Relaxed structures: I4/mmm Sr3Ti2O7(001) on F-43m InSb(110)

6 cells of Sr3Ti2O7(001) on 3 of InSb(110), with [010] along [1-1-2]; the film is strained by +2.6% and −3.3% in the plane and +0.4% along its normal. The learned potential PET-MAD placed the film on the substrate, for up to three pairs of terminations. DFT then relaxed up to 6 Å on each side of the interface, with the rest of the substrate held and the rest of the film rigid, and the same atoms of each slab alone.

The interface (30 In, 84 O, 30 Sb, 36 Sr and 24 Ti atoms), relaxed in r2SCAN+rVV10:
204
Lattice="4.6157 6.5275 0 -9.2313 6.5275 0 0 0 56" pbc="T T F"
Sb -4.616 5.098 6.972
Sb 0 5.098 6.972
Sb -4.616 11.625 6.972
In -2.311 3.734 7.79
In 2.305 3.734 7.79
In -2.311 10.262 7.79
In -4.609 6.472 9.473
In 0.006 6.472 9.473
In -4.609 13 9.473
Sb -6.917 8.11 9.568
Sb -2.302 8.11 9.568
Sb 2.314 8.11 9.568
In -2.308 3.264 11.842
In 2.308 3.264 11.842
Sb -4.616 4.896 11.842
Sb 0 4.896 11.842
In -2.308 9.791 11.842
Sb -4.616 11.423 11.842
In 0 0 14.15
Sb -2.308 1.632 14.15
In -4.616 6.527 14.15
In 0 6.527 14.15
Sb -6.924 8.159 14.15
Sb -2.308 8.159 14.15
In -2.308 3.264 16.457
In 2.308 3.264 16.457
Sb -4.616 4.896 16.457
Sb 0 4.896 16.457
In -2.308 9.791 16.457
Sb -4.616 11.423 16.457
In 0 0 18.765
Sb -2.308 1.632 18.765
In -4.616 6.527 18.765
In 0 6.527 18.765
Sb -6.924 8.159 18.765
Sb -2.308 8.159 18.765
In -2.308 3.264 21.073
In 2.308 3.264 21.073
Sb -4.616 4.896 21.073
Sb 0 4.896 21.073
In -2.308 9.791 21.073
Sb -4.616 11.423 21.073
In 0 0 23.381
Sb -2.308 1.632 23.381
In -4.616 6.527 23.381
In 0 6.527 23.381
Sb -6.924 8.159 23.381
Sb -2.308 8.159 23.381
In 2.23 3.329 25.646
Sb -4.58 11.314 25.613
In -2.23 3.243 25.698
Sb -4.576 4.862 25.677
In -2.236 9.69 25.728
Sb -0.026 5.018 25.822
In -0.072 0.411 27.37
In -4.639 7.033 27.445
Sb -2.311 1.863 28.147
Sb -7.021 8.389 28.061
In -0.034 6.662 28.243
Sb -2.347 8.462 28.238
O -0.069 5.987 30.22
Sr 0.372 3.563 31.011
O -5.31 5.168 31.021
O -8.574 7.208 31.018
O -5.995 10.625 31.048
O -2.366 3.154 31.073
Sr -2.636 5.771 31.06
Sr 2.718 6.739 31.149
O -3.288 8.428 31.081
Sr -0.313 9.102 31.148
Sr -3.444 11.149 31.11
Sr -5.732 7.942 31.184
O 1.437 5.13 32.746
O -1.478 7.334 32.7
O 1.15 7.804 32.844
Ti -2.274 3.067 32.905
Ti -5.333 5.23 32.906
Ti -8.452 7.37 32.875
Ti -3.045 8.477 32.926
O -7.355 8.96 32.886
O -1.979 10.057 32.927
Ti -6.129 10.634 32.916
O -0.804 1.895 32.964
O -1.19 4.681 32.957
O -6.935 6.239 32.968
O -4.191 6.731 33.02
O -5.04 12.22 33.043
O -3.938 3.967 33.082
Ti 0.022 6.293 33.11
O -4.675 9.451 33.121
Sr 0.396 3.47 34.928
O 0.005 6.299 34.905
O -8.467 7.368 34.945
Sr -5.784 7.895 34.938
O -2.99 8.373 34.937
O -6.274 10.639 34.941
Sr -3.446 11.189 34.92
O -2.305 2.983 34.956
O -5.418 5.169 34.964
Sr -2.764 5.7 34.962
Sr 2.777 6.854 34.95
Sr -0.383 9.077 34.96
O -0.777 1.912 36.894
Ti -2.314 3.003 36.923
O -3.854 4.088 36.894
O -1.16 4.633 36.894
Ti -5.391 5.179 36.923
O 1.531 5.176 36.894
O -6.931 6.264 36.894
Ti -0.006 6.267 36.923
O -4.237 6.809 36.894
Ti -8.468 7.354 36.923
O -1.546 7.352 36.894
O 1.148 7.897 36.894
Ti -3.083 8.443 36.923
O -7.314 8.985 36.894
O -4.623 9.527 36.894
O -1.929 10.073 36.894
Ti -6.16 10.618 36.923
O -5.006 12.249 36.894
Sr 0.379 3.548 38.705
Sr -2.698 5.724 38.705
Sr 2.687 6.811 38.705
Sr -5.775 7.899 38.705
Sr -0.391 8.987 38.705
Sr -3.468 11.163 38.705
O -2.314 3.002 38.888
O -5.391 5.178 38.888
O -0.006 6.266 38.888
O -8.468 7.354 38.888
O -3.083 8.441 38.888
O -6.16 10.617 38.888
O 0.379 3.543 41.188
O -2.698 5.718 41.188
O 2.687 6.806 41.188
O -5.775 7.894 41.188
O -0.39 8.982 41.188
O -3.467 11.158 41.188
Sr -2.314 3.004 41.371
Sr -5.391 5.18 41.371
Sr -0.006 6.268 41.371
Sr -8.468 7.356 41.371
Sr -3.083 8.444 41.371
Sr -6.16 10.619 41.371
O -0.776 1.913 43.182
Ti 0.379 3.546 43.153
O -3.853 4.089 43.182
O -1.16 4.632 43.18
O 1.532 5.177 43.182
Ti -2.698 5.722 43.153
O -6.93 6.265 43.182
O -4.237 6.807 43.18
Ti 2.687 6.81 43.153
O -1.545 7.353 43.182
Ti -5.775 7.897 43.153
O 1.148 7.895 43.18
O -7.314 8.983 43.18
Ti -0.39 8.985 43.153
O -4.622 9.529 43.182
O -1.929 10.071 43.18
Ti -3.467 11.161 43.153
O -5.007 12.247 43.18
Sr -2.308 3.008 45.111
O 0.378 3.542 45.126
Sr -5.385 5.183 45.111
O -2.699 5.718 45.126
Sr 0 6.271 45.111
O 2.686 6.806 45.126
Sr -8.462 7.359 45.111
O -5.777 7.893 45.126
Sr -3.077 8.447 45.111
O -0.391 8.981 45.126
Sr -6.154 10.623 45.111
O -3.469 11.157 45.126
O -0.78 1.902 47.105
Ti 0.392 3.56 47.137
O -3.857 4.078 47.105
O -1.169 4.615 47.085
O 1.528 5.166 47.105
Ti -2.685 5.736 47.137
O -6.934 6.254 47.105
O -4.246 6.791 47.085
Ti 2.7 6.823 47.137
O -1.549 7.342 47.105
Ti -5.762 7.911 47.137
O 1.139 7.879 47.085
O -7.323 8.967 47.085
Ti -0.377 8.999 47.137
O -4.626 9.518 47.105
O -1.938 10.055 47.085
Ti -3.454 11.175 47.137
O -5.015 12.231 47.085
Sr -2.304 3.011 48.852
Sr -5.381 5.187 48.852
Sr 0.004 6.275 48.852
Sr -8.458 7.363 48.852
Sr -3.073 8.451 48.852
Sr -6.15 10.627 48.852
O 0.376 3.536 49.049
O -2.701 5.712 49.049
O 2.684 6.8 49.049
O -5.778 7.888 49.049
O -0.393 8.975 49.049
O -3.47 11.151 49.049

The strained slab of I4/mmm Sr3Ti2O7(001) alone (84 O, 36 Sr and 24 Ti atoms), relaxed in r2SCAN+rVV10:
144
Lattice="4.6157 6.5275 0 -9.2313 6.5275 0 0 0 32" pbc="T T F"
O -2.333 2.976 6.982
O -5.412 5.151 6.982
O -0.026 6.239 6.982
O -8.488 7.328 6.983
O -3.103 8.416 6.982
O -6.182 10.59 6.982
Sr 0.403 3.586 7.173
Sr -2.676 5.758 7.175
Sr 2.711 6.85 7.174
Sr -5.752 7.937 7.173
Sr -0.368 9.024 7.173
Sr -3.443 11.2 7.174
Ti -2.285 3.046 8.902
O -3.893 4.036 8.949
O -1.183 4.598 8.934
Ti -5.363 5.221 8.903
Ti 0.022 6.309 8.901
O -4.266 6.778 8.933
Ti -8.44 7.398 8.902
O 1.119 7.866 8.933
Ti -3.055 8.485 8.902
O -7.341 8.952 8.934
O -1.953 10.038 8.934
Ti -6.131 10.662 8.901
O -5.032 12.215 8.933
O -0.82 1.854 8.951
O 1.491 5.122 8.95
O -6.974 6.207 8.95
O -1.59 7.293 8.95
O -4.664 9.473 8.95
O -2.325 2.99 10.908
Sr 0.39 3.565 10.924
O -5.401 5.166 10.907
Sr -2.688 5.74 10.923
O -0.016 6.254 10.908
Sr 2.697 6.828 10.924
O -8.478 7.341 10.908
Sr -5.765 7.917 10.924
O -3.094 8.43 10.908
Sr -0.38 9.003 10.924
O -6.17 10.605 10.908
Sr -3.458 11.179 10.924
O -0.779 1.91 12.857
Ti -2.316 3.001 12.886
O -3.857 4.086 12.857
O -1.163 4.632 12.857
Ti -5.394 5.177 12.886
O 1.528 5.174 12.857
O -6.934 6.262 12.857
Ti -0.009 6.265 12.886
O -4.24 6.808 12.857
Ti -8.471 7.353 12.886
O -1.549 7.35 12.857
O 1.145 7.896 12.857
Ti -3.086 8.441 12.886
O -7.317 8.983 12.857
O -4.626 9.526 12.857
O -1.932 10.071 12.857
Ti -6.163 10.617 12.886
O -5.009 12.247 12.857
Sr 0.376 3.546 14.668
Sr -2.701 5.722 14.668
Sr 2.684 6.81 14.668
Sr -5.778 7.898 14.668
Sr -0.393 8.986 14.668
Sr -3.471 11.162 14.668
O -2.317 3 14.851
O -5.394 5.176 14.851
O -0.009 6.264 14.851
O -8.471 7.352 14.851
O -3.086 8.44 14.851
O -6.163 10.616 14.851
O 0.376 3.541 17.151
O -2.701 5.717 17.151
O 2.684 6.805 17.151
O -5.778 7.893 17.151
O -0.393 8.981 17.151
O -3.47 11.157 17.151
Sr -2.317 3.002 17.334
Sr -5.394 5.178 17.334
Sr -0.009 6.266 17.334
Sr -8.471 7.354 17.334
Sr -3.086 8.442 17.334
Sr -6.163 10.618 17.334
O -0.779 1.912 19.145
Ti 0.376 3.544 19.116
O -3.856 4.088 19.145
O -1.163 4.63 19.143
O 1.529 5.175 19.145
Ti -2.701 5.72 19.116
O -6.933 6.263 19.145
O -4.24 6.806 19.143
Ti 2.684 6.808 19.116
O -1.548 7.351 19.145
Ti -5.778 7.896 19.116
O 1.145 7.894 19.143
O -7.317 8.982 19.143
Ti -0.393 8.984 19.116
O -4.625 9.527 19.145
O -1.932 10.07 19.143
Ti -3.47 11.16 19.116
O -5.009 12.245 19.143
Sr -2.311 3.006 21.074
O 0.375 3.54 21.089
Sr -5.388 5.182 21.074
O -2.702 5.716 21.089
Sr -0.003 6.27 21.074
O 2.683 6.804 21.089
Sr -8.465 7.358 21.074
O -5.779 7.892 21.089
Sr -3.08 8.445 21.074
O -0.394 8.98 21.089
Sr -6.157 10.621 21.074
O -3.472 11.156 21.089
O -1.172 4.614 23.049
O -4.249 6.79 23.049
O 1.136 7.877 23.049
O -7.326 8.965 23.049
O -1.941 10.053 23.049
O -5.018 12.229 23.049
O -0.782 1.9 23.068
Ti 0.389 3.558 23.1
O -3.86 4.076 23.068
O 1.525 5.164 23.068
Ti -2.688 5.734 23.1
O -6.937 6.252 23.068
Ti 2.697 6.822 23.1
O -1.552 7.34 23.068
Ti -5.765 7.91 23.1
Ti -0.38 8.998 23.1
O -4.629 9.516 23.068
Ti -3.457 11.174 23.1
Sr -2.306 3.01 24.816
Sr -5.384 5.186 24.816
Sr 0.001 6.274 24.816
Sr -8.461 7.362 24.816
Sr -3.076 8.449 24.816
Sr -6.153 10.625 24.816
O 0.373 3.534 25.012
O -2.704 5.71 25.012
O 2.681 6.798 25.012
O -5.781 7.886 25.012
O -0.396 8.974 25.012
O -3.473 11.15 25.012
